Relaxed structures from a DFT study of the aqueous cleavage of the Ge-O bond of Ge(OH)3-OGe(OH)3 (a cluster model of GeO2) by NH3; 3 further explicit waters

They can include metastable forms and fragments. Learned potentials proposed many of the starting structures.

The reactants' complex (2 Ge, 15 H, 1 N and 10 O atoms, singlet), relaxed in B3LYP-D4 in a continuum of water:
28
pbc="F F F"
O -1.467 0.072 1.28
Ge -1.548 -1.489 0.555
O -2.447 -2.736 1.475
O -2.411 -1.562 -1.008
O 0.082 -2.216 0.27
Ge 1.651 -1.463 -0.04
O 2.464 -0.936 1.438
O 2.737 -2.7 -0.7
O 1.474 -0.129 -1.21
N -1.361 2.012 -0.57
O 0.732 0.941 2.337
O -0.853 0.044 -2.639
O 1.453 2.257 0.082
H -1.479 1.262 0.191
H -2.244 -2.702 2.424
H -1.927 -1.027 -1.681
H 1.908 -0.254 1.9
H 2.331 -3.207 -1.422
H 1.526 0.764 -0.769
H -0.435 2.45 -0.445
H -2.1 2.718 -0.519
H -1.376 1.539 -1.488
H -0.154 0.576 1.988
H 0.585 1.228 3.25
H -0.735 -0.086 -3.591
H 0.04 -0.075 -2.229
H 1.293 1.929 1.002
H 2.261 2.79 0.119

The products' complex (2 Ge, 15 H, 1 N and 10 O atoms, singlet), relaxed in B3LYP-D4 in a continuum of water:
28
pbc="F F F"
O 3.499 -2.851 0.283
Ge 2.214 -1.642 0.075
O 0.67 -2.32 0.642
O 2.237 -1.407 -1.677
O 2.625 -0.181 0.99
Ge -1.169 1.058 0.772
O -1.427 0.356 -0.869
O -2.589 1.655 1.718
O 0.518 1.485 1.287
N -1.326 2.894 -0.212
O -0.982 -0.551 1.705
O 0.775 0.738 -2.449
O -1.342 -2.373 -1.239
H 3.543 -3.195 1.189
H 0.096 -1.631 1.098
H 1.705 -0.616 -1.962
H -1.457 -0.634 -0.889
H -2.817 1.033 2.427
H 0.817 2.357 0.987
H -2.245 2.969 -0.659
H -0.623 3.004 -0.949
H -1.814 -1.047 1.721
H -2.081 -2.884 -0.878
H -1.236 3.691 0.426
H -0.044 0.653 -1.899
H 1.207 1.544 -2.127
H -0.596 -2.525 -0.613
H 1.84 0.419 1.103

An intermediate (2 Ge, 15 H, 1 N and 10 O atoms, singlet), relaxed in B3LYP-D4 in a continuum of water:
28
pbc="F F F"
O 0.647 -0.387 -2.611
Ge -0.847 0.18 -1.824
O -1.327 1.751 -2.484
O -2.177 -0.924 -2.239
O -0.624 0.279 -0.073
Ge -0.746 -1.071 1.229
O -2.099 -1.886 0.331
O 0.92 -1.706 1.037
O -1.126 0.141 2.512
N -0.923 -2.465 2.765
O 2.563 -0.177 -0.655
O 1.356 2.08 0.318
O 0.617 3.57 -1.874
H 1.411 -0.341 -1.985
H -0.626 2.438 -2.326
H -2.348 -1.462 -1.431
H -2.353 -2.754 0.678
H 1.462 -1.182 0.407
H -1.17 1.026 2.117
H -0.245 -2.257 3.504
H -0.738 -3.421 2.447
H -1.853 -2.457 3.197
H 3.524 -0.275 -0.727
H 2.394 0.714 -0.269
H 1.422 2.439 1.215
H 0.57 1.474 0.315
H 1.35 3.549 -2.508
H 0.965 3.123 -1.065

An intermediate (2 Ge, 15 H, 1 N and 10 O atoms, singlet), relaxed in B3LYP-D4 in a continuum of water:
28
pbc="F F F"
O 1.426 1.582 1.285
Ge 0.359 2.139 0.064
O 1.015 2.506 -1.552
O -0.607 3.593 0.437
O -0.884 0.815 -0.316
Ge -0.424 -0.989 -1.183
O -0.439 -1.827 0.384
O -1.883 -0.786 -2.196
O 1.103 -0.307 -1.814
N -0.141 -2.781 -2.098
O 0.034 -0.235 2.588
O -2.439 0.542 1.788
O 2.938 -0.31 0.169
H 0.63 0.471 2.18
H 1.193 1.641 -1.981
H -0.685 3.737 1.394
H -0.292 -1.243 1.168
H -2.302 0.071 -2.018
H 1.837 -0.406 -1.145
H -0.057 -2.674 -3.114
H -0.915 -3.429 -1.92
H 0.717 -3.23 -1.765
H 0.485 -0.577 3.373
H 2.413 0.395 0.657
H -1.565 0.73 0.425
H -1.651 0.283 2.323
H 2.867 -1.105 0.719
H -2.73 1.393 2.149

An intermediate (2 Ge, 15 H, 1 N and 10 O atoms, singlet), relaxed in B3LYP-D4 in a continuum of water:
28
pbc="F F F"
O 3.209 0.481 0.325
Ge 1.923 -0.57 -0.353
O 1.636 -1.962 0.717
O 2.477 -1.114 -1.947
O 0.526 0.473 -0.455
Ge -1.23 0.219 0.094
O -1.612 -0.904 -1.341
O -0.692 1.642 1.585
O -0.799 -1.109 1.356
N -1.623 1.886 -1.035
O -2.973 0.429 0.704
O 0.153 -2.064 -3.011
O 1.829 1.661 2.445
H 4.035 0.008 0.518
H 0.723 -1.808 1.091
H 1.698 -1.514 -2.42
H -2.532 -1.207 -1.317
H -1.258 1.58 2.371
H -1.452 -1.824 1.314
H -1.416 2.747 -0.522
H -2.607 1.921 -1.313
H -3.13 -0.141 1.471
H 0.258 1.603 1.908
H -1.054 1.888 -1.885
H -0.521 -1.67 -2.392
H 0.068 -3.023 -2.898
H 1.944 1.1 3.228
H 2.42 1.27 1.762

An intermediate (2 Ge, 15 H, 1 N and 10 O atoms, singlet), relaxed in B3LYP-D4 in a continuum of water:
28
pbc="F F F"
O 3.607 -0.772 0.48
Ge 2 -1.138 -0.18
O 1.257 -2.542 0.594
O 2.31 -1.355 -1.898
O 0.876 0.239 0.089
Ge -1.32 0.083 0.571
O -1.387 -1.076 -0.884
O -0.864 1.349 1.866
O -0.858 -1.35 1.675
N -1.372 1.566 -0.849
O -3.123 0.219 0.906
O 0.004 -0.758 -3.148
O 1.508 2.462 1.385
H 3.635 -0.853 1.448
H -0.677 -1.026 2.571
H 1.489 -1.172 -2.437
H -1.277 -1.993 -0.59
H -1.63 1.914 2.051
H 0.446 -2.217 1.085
H -2.001 1.313 -1.616
H -0.445 1.734 -1.25
H -3.614 -0.389 0.333
H 0.608 2.219 1.729
H -1.705 2.448 -0.45
H -0.566 -0.88 -2.34
H -0.313 -1.414 -3.787
H 2.113 2.349 2.134
H 1.299 1.04 0.514
